Relaxed point defects in P2O3 (P21)

Each is one defect in a periodic cell, named by the atoms that it adds and removes. Nearby atoms may have rearranged, and its site needn't be the most stable one. Unless it was free, the lattice is the bulk crystal's, which may come from another functional.

One interstitial P atom (O60P41, charge +1), loosely relaxed in r2SCAN+rVV10:
101
Lattice="4.9142 -7.1142 -0.1325 4.9142 7.1142 -0.1325 -0.7312 0 20.8637" pbc="T T T"
P 8.649 -1.443 -0.171
O 6.187 -3.456 0.004
P 3.714 -1.444 -0.049
O 6.178 3.65 0.042
O 7.427 -1.501 0.822
O 6.198 1.165 0.806
O 4.98 -1.505 0.886
O 1.3 1.176 0.903
O 4.983 5.615 0.923
O 2.51 -1.501 0.966
P 6.213 -2.423 1.183
P 6.215 4.692 1.212
O 3.709 -4.188 1.578
O 3.758 2.976 1.618
O 6.236 -2.919 2.551
O 6.252 4.207 2.584
P 3.749 -4.654 2.952
P 3.771 2.489 2.985
O 7.466 1.536 3.242
O 4.989 -5.553 3.275
O 8.661 -1.085 3.318
O 4.988 1.556 3.32
O 3.786 -1.084 3.407
O 2.555 1.577 3.358
O 3.771 -3.601 4.111
P 6.255 1.464 4.242
O 3.8 3.526 4.166
P 1.334 1.486 4.348
P 3.792 -2.074 4.454
O 6.255 -0.087 4.534
P 3.796 5.056 4.513
O 1.344 -0.073 4.601
O 6.268 -4.756 5.367
O 5.05 -2.056 5.409
O 7.522 -2.006 5.427
O 6.293 2.35 5.385
O 2.594 -2.002 5.48
O 5.054 5.134 5.463
P 6.263 -1.109 5.739
P 1.388 -1.046 5.843
O 6.221 -0.587 7.083
O 1.454 -0.464 7.16
P 5.002 3.263 8.33
P 6.959 2.082 8.401
P 3.124 -3.104 8.457
P 3.288 1.966 8.899
P 2.798 4.114 9.134
P 4.578 -4.543 9.301
P 5.004 -0.917 10.11
P 5.844 -2.974 10.261
P 2.743 -4.045 10.38
P 4.306 3.186 10.408
P 0.513 -0.687 10.565
P 8.929 0.313 11.656
P 3.802 -1.459 11.911
P 1.23 0.871 11.928
P 5.761 -0.503 12.178
P 5.57 -2.694 12.46
P 0.59 -1.062 12.738
O 2.707 -4.051 13.529
O 3.095 3.049 13.497
P 2.837 -4.658 14.83
P 2.959 2.464 14.809
O 4.121 -5.564 15.005
O 7.716 -1.245 15.015
O 1.655 1.595 15.04
O 2.998 -1.278 15.148
O 6.578 1.476 15.074
O 4.111 1.453 15.159
O 2.933 3.444 16.046
O 2.914 -3.694 16.078
P 5.378 1.434 16.102
P 0.471 1.494 16.089
P 2.954 -2.131 16.313
P 2.901 5.004 16.301
O 0.494 -0.041 16.419
O 5.387 -0.09 16.45
O 5.412 -4.662 17.033
O 5.401 2.442 17.132
O 6.629 -2.055 17.201
O 4.196 5.133 17.179
O 4.191 -2.06 17.281
O 1.707 -1.993 17.258
P 0.506 -1.056 17.626
P 5.42 -1.143 17.61
O 7.823 0.64 17.823
O 2.958 0.64 17.946
O 5.448 -0.667 18.979
O 0.524 -0.548 18.983
P 7.872 1.134 19.192
P 2.965 1.134 19.317
O 4.195 -5.057 19.597
O 4.195 2.051 19.63
O 6.662 2.052 19.576
O 2.942 -2.386 19.725
O 1.748 2.059 19.664
O 3.001 4.73 19.733
O 7.922 0.098 20.367
P 5.454 -4.997 20.544
O 2.976 0.097 20.491
P 5.449 2.11 20.582

One interstitial P atom (O60P41, charge +3), relaxed in r2SCAN+rVV10:
101
Lattice="4.9142 -7.1142 -0.1325 4.9142 7.1142 -0.1325 -0.7312 0 20.8637" pbc="T T T"
P 8.517 -1.317 -0.084
P 3.606 -1.325 -0.006
O 6.078 -3.334 0.098
O 6.048 3.78 0.077
O 7.313 -1.376 0.941
O 6.056 1.316 0.871
O 2.398 -1.384 1.017
O 4.855 -1.385 0.964
O 1.207 1.319 1.025
O 4.859 5.728 1.013
P 6.103 4.808 1.249
P 6.089 -2.297 1.266
O 3.66 -4.154 1.59
O 3.585 3.073 1.722
O 6.103 -2.79 2.645
O 6.168 4.294 2.62
P 3.656 -4.594 2.962
P 3.673 2.598 3.078
O 7.368 1.629 3.279
O 4.883 -5.529 3.375
O 4.873 1.643 3.384
O 3.679 -0.964 3.478
O 8.615 -0.963 3.477
O 2.455 1.696 3.577
O 3.782 -3.536 4.116
P 6.16 1.558 4.277
O 3.72 3.616 4.282
P 1.199 1.449 4.408
P 3.725 -2.016 4.457
O 6.172 -0.002 4.569
P 3.697 5.138 4.63
O 1.254 -0.076 4.689
O 2.479 -2.091 5.444
O 6.206 2.431 5.429
O 6.045 -4.841 5.538
O 4.938 -1.944 5.487
O 7.399 -1.941 5.524
O 4.932 5.194 5.652
P 6.161 -0.986 5.787
P 1.354 -1.117 5.882
O 6.143 -0.435 7.126
O 1.594 -0.522 7.184
P 5.777 -5.077 7.422
P 3.598 -5.288 7.58
P 4.619 -3.377 8.186
P 5.263 2.185 9.093
P 4.991 5.905 9.287
P 4.183 0.272 9.526
P 4.142 -4.926 9.668
P 3.423 3.205 9.881
P 0.893 0.666 10.195
P 5.869 -0.743 10.629
P 1.441 -2.162 10.865
P 2.89 1.338 11.014
P 5.22 3.039 11.165
P 4.819 6.4 11.473
P 6.078 -2.571 11.787
P 4.535 -1.214 12.461
P 6.589 -0.53 12.665
O 2.668 -3.939 13.492
O 2.718 3.22 13.628
P 2.729 -4.495 14.83
P 2.743 2.589 14.938
O 6.432 1.668 15.046
O 3.985 -5.424 15.053
O 7.616 -1.176 15.098
O 3.989 1.658 15.139
O 2.791 -1.088 15.163
O 1.514 1.648 15.199
O 2.773 -3.504 16.046
P 5.2 -5.506 16.078
P 5.252 1.609 16.11
O 2.76 3.547 16.181
P 7.672 -2.003 16.29
P 2.783 -1.945 16.33
O 5.266 0.082 16.448
O 0.264 0.083 16.548
O 5.211 -4.515 17.123
O 5.284 2.607 17.146
O 1.551 -1.855 17.294
O 4.03 -1.863 17.276
O 6.463 -1.889 17.272
O 4.036 5.235 17.309
P 5.255 -0.954 17.638
P 0.351 -0.947 17.737
O 7.72 0.751 17.908
O 2.795 0.784 17.989
O 5.271 -0.468 19.002
O 0.409 -0.467 19.102
P 7.754 1.253 19.274
P 2.832 1.258 19.367
O 6.538 2.172 19.632
O 4.075 -4.947 19.709
O 1.621 2.177 19.75
O 4.067 2.175 19.667
O 2.849 -2.278 19.778
O 2.846 4.85 19.827
O 2.867 0.213 20.536
O 7.786 0.221 20.46
P 5.341 -4.879 20.64
P 5.316 2.233 20.62

One interstitial P atom (O60P41, charge +5), relaxed in r2SCAN+rVV10:
101
Lattice="4.9142 -7.1142 -0.1325 4.9142 7.1142 -0.1325 -0.7312 0 20.8637" pbc="T T T"
P 8.665 -1.293 -0.146
P 3.773 -1.288 0.038
O 6.212 -3.316 0.115
O 6.234 3.807 0.074
O 7.477 -1.36 0.895
O 6.269 1.337 0.852
O 5.01 5.751 0.942
O 5.021 -1.355 1.006
O 1.307 1.324 1.016
O 2.562 -1.359 1.054
P 6.246 4.844 1.241
P 6.261 -2.269 1.268
O 3.793 -4.043 1.634
O 3.811 3.034 1.591
O 6.264 4.351 2.626
O 6.314 -2.749 2.657
P 3.825 2.546 2.945
P 3.837 -4.541 2.983
O 5.053 1.617 3.332
O 7.543 1.648 3.296
O 5.05 -5.451 3.369
O 8.76 -0.943 3.364
O 2.627 1.646 3.393
O 3.89 -0.937 3.521
O 3.886 3.595 4.144
O 3.823 -3.5 4.192
P 6.312 1.583 4.221
P 1.421 1.582 4.38
P 3.971 5.106 4.449
P 3.839 -1.986 4.498
O 6.36 -0.003 4.586
O 1.429 0.02 4.682
O 6.39 -4.675 5.421
O 5.146 -1.984 5.511
O 7.682 -1.941 5.47
O 6.311 2.357 5.455
O 5.187 5.142 5.455
O 2.726 -1.878 5.618
P 6.4 -1.13 5.587
P 1.46 -0.967 5.887
O 6.379 -0.63 7.081
O 1.42 -0.442 7.24
P 3.772 -5.546 7.781
P 3.43 2.255 7.923
P 2.417 -3.828 8.178
P 7.081 0.2 8.298
P 5.574 1.998 8.482
P 4.129 4.238 8.654
P 3.385 -4.846 9.879
P 7.574 -1.447 9.89
P 5.144 -3.356 10.095
P 3.945 -1.501 10.093
P 4.223 2.514 10.087
P 4.692 6.343 10.887
P 5.723 -0.738 11.101
P 4.736 -2.415 12.052
P 4.559 -6.749 12.734
P 5.133 5.296 12.757
P 8.031 -1.206 13.282
O 2.933 -4.026 13.547
O 2.633 3.195 13.552
P 2.905 -4.515 14.917
P 2.826 2.567 14.851
O 8.094 -1.181 15.002
O 4.142 1.738 14.977
O 6.589 1.648 15.052
O 4.132 -5.45 15.249
O 2.816 -1.097 15.197
O 1.667 1.624 15.28
P 5.343 1.667 16.042
O 2.884 -3.502 16.098
O 2.933 3.597 16.062
P 5.395 -5.471 16.221
P 2.901 -1.94 16.372
O 5.277 0.152 16.396
P 3.004 5.093 16.414
O 0.477 0.122 16.697
O 6.622 -1.737 17.002
O 5.34 2.693 17.05
O 5.458 -4.413 17.191
O 4.207 -1.862 17.238
O 4.212 5.263 17.309
O 1.725 -1.861 17.406
P 5.379 -0.888 17.571
P 0.554 -0.936 17.855
O 7.897 0.806 17.859
O 2.932 0.763 18.052
O 5.5 -0.464 18.941
O 0.532 -0.512 19.231
P 7.91 1.292 19.24
P 2.99 1.283 19.42
O 6.686 2.208 19.577
O 4.23 -4.911 19.681
O 4.233 2.199 19.667
O 2.974 4.895 19.744
O 3.029 -2.213 19.795
O 1.777 2.201 19.778
O 7.924 0.249 20.408
P 5.474 -4.856 20.647
O 3.043 0.257 20.6
P 5.496 2.266 20.611

One interstitial P atom (O60P41, charge -1), relaxed in r2SCAN+rVV10:
101
Lattice="4.9142 -7.1142 -0.1325 4.9142 7.1142 -0.1325 -0.7312 0 20.8637" pbc="T T T"
P 8.615 -1.363 -0.092
O 6.162 -3.38 0.047
P 3.704 -1.367 0.03
O 6.152 3.731 0.081
O 6.188 1.199 0.786
O 7.395 -1.431 0.885
O 1.274 1.214 0.909
O 2.481 -1.416 1.01
O 4.966 -1.433 0.952
O 4.962 5.695 0.97
P 6.191 -2.369 1.268
P 6.194 4.763 1.275
O 3.719 -4.056 1.619
O 3.69 2.993 1.638
O 6.218 -2.918 2.601
O 6.228 4.267 2.63
P 3.724 -4.618 2.974
P 3.8 2.432 2.989
O 4.993 -5.54 3.186
O 4.998 1.525 3.209
O 7.47 1.587 3.177
O 2.55 1.516 3.345
O 8.538 -1.224 3.4
O 3.826 -1.139 3.491
O 3.868 -3.619 4.18
O 3.84 3.428 4.194
P 6.254 1.283 4.267
P 1.301 1.412 4.284
O 1.236 -0.153 4.507
O 6.279 -0.154 4.475
P 3.803 -2.095 4.571
P 3.655 4.933 4.611
O 6.218 -4.88 5.341
O 6.255 2.348 5.269
O 2.447 -2.09 5.396
O 7.392 -2.398 5.478
O 4.914 5.147 5.573
O 4.865 -2.032 5.71
P 1.303 -1.089 5.787
P 6.264 -1.9 6.51
O 6.589 -0.62 7.123
O 1.478 -0.425 7.057
P 4.383 -4.882 7.962
P 2.571 -3.609 8.018
P 5.736 -3.157 8.221
P 3.689 1.85 8.243
P 4.232 3.943 8.543
P 6.831 1.7 8.891
P 2.455 3.129 9.542
P 3.501 -4.124 9.891
P 5.002 2.454 9.939
P 1.797 -0.664 10.24
P 4.552 6.596 10.246
P 5.312 -0.883 10.72
P 0.892 0.637 11.75
P 0.759 -1.537 11.966
P 6.781 -0.411 12.284
P 5.559 -2.2 12.441
P 4.647 -0.237 12.691
O 2.725 -3.998 13.51
O 3.018 3.09 13.549
P 2.787 -4.577 14.823
P 2.867 2.524 14.861
O 4.026 -5.532 15.078
O 7.716 -1.133 15.128
O 6.474 1.617 15.068
O 1.561 1.656 15.089
O 2.836 -1.136 15.219
O 4.006 1.524 15.283
P 5.299 -5.574 16.009
O 2.864 -3.587 16.063
P 5.321 1.531 16.141
O 2.839 3.524 16.095
P 7.77 -2.04 16.247
P 2.873 -2.034 16.346
O 0.427 0.005 16.486
O 5.379 0.003 16.481
O 5.331 -4.613 17.083
O 5.377 2.529 17.179
O 4.14 -1.961 17.277
O 6.57 -1.978 17.265
O 1.654 -1.945 17.339
O 4.147 5.166 17.274
P 5.364 -1.049 17.642
P 0.452 -1.003 17.7
O 7.796 0.695 17.893
O 2.924 0.701 18.015
O 5.378 -0.575 19.01
O 0.482 -0.482 19.05
P 7.847 1.211 19.257
P 2.943 1.21 19.383
O 4.17 -4.977 19.639
O 6.643 2.151 19.6
O 1.725 2.142 19.703
O 4.169 2.143 19.657
O 2.934 -2.281 19.777
O 2.962 4.834 19.788
O 7.88 0.185 20.436
P 5.432 -4.914 20.595
O 2.966 0.183 20.56
P 5.429 2.196 20.617

One interstitial P atom (O60P41, charge +2, atomic moments summing to 0.5 μB), relaxed in r2SCAN+rVV10:
101
Lattice="4.9142 -7.1142 -0.1325 4.9142 7.1142 -0.1325 -0.7312 0 20.8637" pbc="T T T"
P 8.535 -1.305 -0.11
P 3.612 -1.311 -0.02
O 6.089 -3.324 0.063
O 6.063 3.788 0.082
O 6.074 1.306 0.848
O 4.871 -1.371 0.928
O 7.321 -1.364 0.895
O 2.407 -1.367 0.996
O 1.209 1.309 0.961
O 4.874 5.751 0.979
P 6.102 -2.288 1.24
P 6.113 4.828 1.253
O 3.622 -4.093 1.617
O 3.665 3.115 1.714
O 6.116 -2.785 2.61
O 6.169 4.343 2.626
P 3.664 -4.564 2.985
P 3.683 2.606 3.068
O 4.898 -5.481 3.312
O 7.379 1.635 3.289
O 8.579 -0.984 3.43
O 2.473 1.671 3.429
O 4.902 1.675 3.407
O 3.702 -0.973 3.466
O 3.714 -3.51 4.153
P 6.183 1.577 4.305
O 3.695 3.62 4.281
P 1.236 1.564 4.382
P 3.718 -1.985 4.489
O 6.174 0.021 4.609
P 3.702 5.15 4.617
O 1.255 0.008 4.671
O 6.147 -4.675 5.403
O 4.961 -1.951 5.477
O 2.509 -1.941 5.519
O 7.435 -1.892 5.549
O 6.252 2.451 5.456
O 4.96 5.226 5.587
P 6.165 -0.993 5.809
P 1.322 -0.98 5.891
O 6.103 -0.461 7.157
O 1.44 -0.4 7.216
P 3.59 -5.472 7.842
P 5.462 -4.406 8.157
P 3.595 -3.298 8.268
P 5.127 2.051 8.982
P 4.065 0.131 9.469
P 4.999 5.897 9.555
P 4.046 -4.813 9.865
P 3.441 3.054 10.089
P 5.811 -0.957 10.436
P 0.883 0.529 10.714
P 1.544 -2.365 10.878
P 5.38 2.778 11.088
P 3.003 1.119 11.154
P 6.062 -2.729 11.672
P 4.981 6.034 11.813
P 4.58 -1.319 12.357
P 6.641 -0.651 12.417
O 2.703 -3.921 13.477
O 2.791 3.223 13.584
P 2.747 -4.499 14.804
P 2.775 2.592 14.892
O 3.993 -5.442 15.027
O 6.44 1.669 15
O 7.633 -1.163 15.06
O 2.799 -1.1 15.136
O 3.995 1.634 15.123
O 1.523 1.669 15.127
P 5.226 -5.506 16.028
O 2.792 -3.517 16.03
P 5.269 1.602 16.074
O 2.784 3.552 16.135
P 7.693 -1.996 16.244
P 2.803 -1.954 16.305
O 5.292 0.078 16.417
O 0.31 0.082 16.497
O 5.243 -4.514 17.072
O 5.304 2.607 17.104
O 4.055 -1.869 17.244
O 6.487 -1.894 17.236
O 1.574 -1.859 17.272
O 4.059 5.241 17.265
P 5.281 -0.958 17.607
P 0.374 -0.942 17.697
O 7.722 0.772 17.878
O 2.827 0.798 17.971
O 5.294 -0.472 18.97
O 0.422 -0.447 19.056
P 7.762 1.27 19.249
P 2.852 1.275 19.35
O 6.548 2.189 19.615
O 4.084 -4.925 19.662
O 1.635 2.196 19.708
O 4.084 2.192 19.656
O 2.85 -2.25 19.75
O 2.871 4.872 19.79
O 7.801 0.235 20.426
O 2.875 0.229 20.515
P 5.35 -4.864 20.601
P 5.332 2.248 20.62

One interstitial P atom (O60P41, charge +4, atomic moments summing to 0.5 μB), relaxed in r2SCAN+rVV10:
101
Lattice="4.9142 -7.1142 -0.1325 4.9142 7.1142 -0.1325 -0.7312 0 20.8637" pbc="T T T"
P 8.693 -1.319 -0.158
P 3.796 -1.313 0.032
O 6.236 -3.34 0.098
O 6.263 3.782 0.068
O 6.301 1.311 0.844
O 7.501 -1.385 0.878
O 5.038 5.728 0.928
O 2.587 -1.379 1.048
O 5.049 -1.378 0.993
O 1.329 1.3 1.001
P 6.273 4.821 1.235
P 6.287 -2.294 1.255
O 3.849 3.019 1.59
O 3.818 -4.023 1.656
O 6.345 -2.779 2.638
O 6.287 4.332 2.619
P 3.862 2.541 2.95
P 3.87 -4.527 3.005
O 5.081 -5.455 3.349
O 8.785 -0.954 3.343
O 5.09 1.618 3.339
O 7.575 1.666 3.307
O 2.66 1.637 3.378
O 3.944 -0.95 3.529
O 3.901 3.596 4.136
O 3.886 -3.493 4.216
P 6.346 1.598 4.244
P 1.452 1.578 4.368
P 3.988 5.11 4.448
P 3.9 -1.975 4.534
O 6.4 0.02 4.609
O 1.464 0.019 4.666
O 6.413 -4.659 5.389
O 5.226 5.139 5.421
O 5.192 -1.947 5.548
O 7.712 -1.929 5.456
O 6.337 2.403 5.451
O 2.763 -1.863 5.623
P 6.452 -1.088 5.645
P 1.484 -0.965 5.883
O 6.47 -0.58 7.098
O 1.42 -0.424 7.223
P 3.434 2.139 7.753
P 3.721 -5.479 8.12
P 7.175 3.346 8.151
P 7.042 0.206 8.455
P 5.474 1.98 8.522
P 4.078 4.097 8.489
P 7.288 -1.354 10.015
P 3.957 2.466 9.966
P 3.153 -4.634 10.12
P 3.799 -1.283 10.114
P 4.923 -3.201 10.244
P 4.501 6.306 10.84
P 5.547 -0.448 11.172
P 4.454 -2.1 12.103
P 4.643 -6.799 12.696
P 5.02 5.208 12.663
P 8.002 -1.134 13.201
O 2.937 -4.049 13.537
O 2.662 3.14 13.508
P 2.852 2.55 14.817
P 2.924 -4.537 14.902
O 8.076 -1.154 14.996
O 4.168 1.717 14.972
O 6.615 1.622 15.06
O 4.158 -5.458 15.243
O 2.841 -1.104 15.198
O 1.7 1.607 15.279
P 5.362 1.639 16.035
O 2.96 3.594 16.019
O 2.898 -3.521 16.088
P 5.423 -5.486 16.203
P 2.918 -1.961 16.361
O 5.3 0.12 16.387
P 3.015 5.095 16.367
O 0.5 0.106 16.683
O 6.641 -1.779 17.006
O 5.353 2.653 17.056
O 5.487 -4.441 17.188
O 4.22 -1.888 17.239
O 4.221 5.244 17.286
O 1.738 -1.886 17.394
P 5.405 -0.923 17.556
P 0.56 -0.962 17.829
O 7.917 0.784 17.845
O 2.962 0.74 18.042
O 5.523 -0.49 18.926
O 0.543 -0.539 19.209
P 7.933 1.266 19.226
P 3.017 1.258 19.408
O 6.712 2.184 19.569
O 4.253 -4.936 19.668
O 4.257 2.176 19.666
O 3.003 4.864 19.736
O 3.048 -2.24 19.792
O 1.803 2.176 19.766
O 7.95 0.222 20.392
P 5.499 -4.88 20.632
O 3.066 0.232 20.589
P 5.523 2.241 20.605

One interstitial O atom (O61P40, charge +4), relaxed in r2SCAN+rVV10:
101
Lattice="4.9142 -7.1142 -0.1325 4.9142 7.1142 -0.1325 -0.7312 0 20.8637" pbc="T T T"
P 8.545 -1.375 -0.102
P 3.675 -1.373 0.048
O 6.115 3.733 0.049
O 6.103 -3.394 0.125
O 6.149 1.265 0.85
O 7.356 -1.438 0.931
O 2.444 -1.438 1.035
O 4.904 -1.445 1.037
O 4.899 5.663 0.968
O 1.207 1.256 1.076
P 6.141 4.755 1.23
P 6.146 -2.36 1.292
O 3.758 -4.137 1.606
O 3.594 2.944 1.593
O 6.181 4.228 2.595
O 6.2 -2.849 2.672
P 3.713 -4.533 2.99
P 3.715 2.527 2.967
O 8.698 -0.959 3.334
O 4.931 1.603 3.281
O 7.43 1.673 3.269
O 4.934 -5.436 3.494
O 3.636 -0.896 3.506
O 2.511 1.648 3.555
O 3.771 -3.45 4.118
O 3.801 3.593 4.108
P 6.189 1.541 4.208
O 6.227 -0.021 4.446
P 1.287 1.455 4.435
P 3.696 -1.941 4.491
P 3.736 5.109 4.451
O 1.254 -0.047 4.767
O 7.377 -2.033 5.263
O 6.172 2.372 5.397
O 2.483 -2.023 5.514
O 4.93 -1.85 5.503
O 4.909 5.135 5.532
O 6.266 -4.828 5.578
P 6.255 -1.009 5.653
P 1.274 -1.132 5.936
O 6.423 -0.453 6.984
P 4.053 -4.047 7.313
O 1.34 -0.624 7.287
P 1.343 2.169 7.498
O 2.358 3.45 7.707
P 5.58 2.309 8.236
P 3.793 3.772 8.482
P 4.311 0.568 8.62
P 7.833 2.182 8.888
P 3.469 -2.794 9.027
P 5.792 -0.67 9.793
P 4.292 2.302 10.045
P 5.365 -2.802 10.259
P 3.948 6.151 11.187
P 4.817 -1.205 11.703
P 6.781 -0.186 11.879
P 4.672 4.72 12.701
P 0.189 -0.175 12.989
P 8.177 -1.086 13.492
O 2.904 -4.008 13.576
O 2.474 3.094 13.661
P 2.841 -4.544 14.915
P 2.718 2.473 14.946
O 4.048 1.649 15.042
O 6.502 1.618 15.033
O 7.897 -1.212 15.212
O 2.694 -1.14 15.249
O 4.044 -5.509 15.278
O 1.597 1.507 15.422
O 2.792 -3.563 16.139
P 5.289 1.577 16.054
O 2.851 3.5 16.169
P 5.269 -5.561 16.283
P 2.792 -2.004 16.404
O 5.282 0.045 16.399
P 2.887 4.987 16.558
O 0.31 0.024 16.762
O 5.286 2.565 17.101
O 6.512 -1.888 17.191
O 5.315 -4.522 17.276
O 4.096 -1.904 17.276
O 1.62 -1.936 17.449
O 4.119 5.137 17.437
P 5.282 -0.955 17.616
P 0.446 -1.026 17.917
O 7.803 0.691 17.907
O 2.803 0.688 18.065
O 5.355 -0.475 18.974
O 0.451 -0.59 19.293
P 7.807 1.198 19.278
P 2.879 1.198 19.433
O 6.588 2.127 19.591
O 4.126 -5.013 19.73
O 4.119 2.122 19.664
O 2.948 -2.303 19.811
O 1.67 2.108 19.821
O 2.848 4.807 19.794
O 7.805 0.165 20.453
O 2.954 0.17 20.61
P 5.383 2.187 20.606
P 5.371 -4.942 20.692

O in place of one P atom (O61P39, charge -2, atomic moments summing to 0.9 μB), loosely relaxed in r2SCAN+rVV10:
100
Lattice="4.9142 -7.1142 -0.1325 4.9142 7.1142 -0.1325 -0.7312 0 20.8637" pbc="T T T"
P 8.638 -1.24 -0.065
O 6.087 -3.247 0.076
O 6.282 3.882 0.132
P 3.721 -1.033 0.238
O 3.782 0.43 0.172
O 1.329 1.393 0.813
O 6.259 1.432 0.779
O 7.424 -1.357 0.938
O 4.963 5.765 1.026
O 4.978 -1.408 1.231
P 6.209 -2.305 1.302
O 2.504 -1.328 1.294
P 6.225 4.83 1.322
O 3.781 3.091 1.612
O 3.779 -4.038 1.674
O 6.366 -2.895 2.645
O 6.162 4.295 2.699
P 3.811 2.523 2.931
P 3.811 -4.584 3.001
O 5.033 -5.528 3.317
O 2.613 1.567 3.326
O 5.03 1.583 3.283
O 7.534 1.58 3.268
O 8.712 -1.031 3.375
O 3.828 -1.001 3.613
O 3.855 -3.571 4.228
P 6.284 1.492 4.206
O 3.833 3.519 4.176
P 1.414 1.483 4.324
O 6.282 -0.075 4.498
P 3.823 5.044 4.502
P 3.837 -2.051 4.593
O 1.394 -0.084 4.61
O 7.526 -2.016 5.398
O 6.314 2.344 5.376
O 1.475 2.332 5.495
O 5.067 5.124 5.493
O 2.609 -2.013 5.597
O 5.078 -1.985 5.588
P 6.339 -1.041 5.743
P 1.389 -1.044 5.859
O 6.428 -0.438 7.052
O 1.403 -0.435 7.168
P 4.153 -5.022 7.868
P 4.18 2.06 7.856
P 2.729 3.559 8.503
P 2.731 -3.517 8.555
P 7.521 1.549 9.141
P 2.595 1.509 9.222
P 4.232 -4.287 9.921
P 4.198 2.8 9.915
P 4.902 -0.749 10.639
P 4.878 6.366 10.627
P 6.508 -2.037 11.324
P 1.582 -2.026 11.424
P 6.365 0.012 12.046
P 1.445 0.024 12.142
P 4.927 -1.496 12.7
P 4.937 5.63 12.686
O 2.677 -4.043 13.522
O 2.726 3.033 13.535
P 2.752 -4.663 14.822
P 2.76 2.427 14.844
O 4.001 -5.617 14.991
O 6.478 1.467 15.018
O 7.622 -1.303 15.088
O 1.551 1.454 15.142
O 4.008 1.485 15.071
O 2.75 -1.27 15.228
P 5.225 -5.703 16.003
P 5.269 1.444 16.048
O 2.811 -3.705 16.078
O 2.765 3.389 16.093
P 7.677 -2.163 16.251
P 2.787 -2.145 16.381
O 5.245 -0.072 16.428
O 0.293 -0.113 16.489
O 5.232 -4.676 17.008
O 5.301 2.501 17.018
O 6.461 -2.065 17.228
O 1.558 -2.052 17.344
O 4.041 -2.019 17.308
O 4.046 5.049 17.267
P 5.288 -1.101 17.646
P 0.338 -1.12 17.733
O 2.681 0.809 17.749
O 7.773 0.67 17.934
O 2.598 1.038 18.949
O 0.41 -0.551 19.048
O 5.32 -0.559 18.973
P 7.839 1.301 19.269
O 4.276 2.431 19.514
O 1.649 2.585 19.515
O 4.168 -4.903 19.566
O 6.708 2.274 19.572
O 2.95 5.013 19.776
O 2.932 -1.953 19.965
P 5.499 -4.768 20.451
O 7.901 0.309 20.503
P 5.346 2.329 20.505
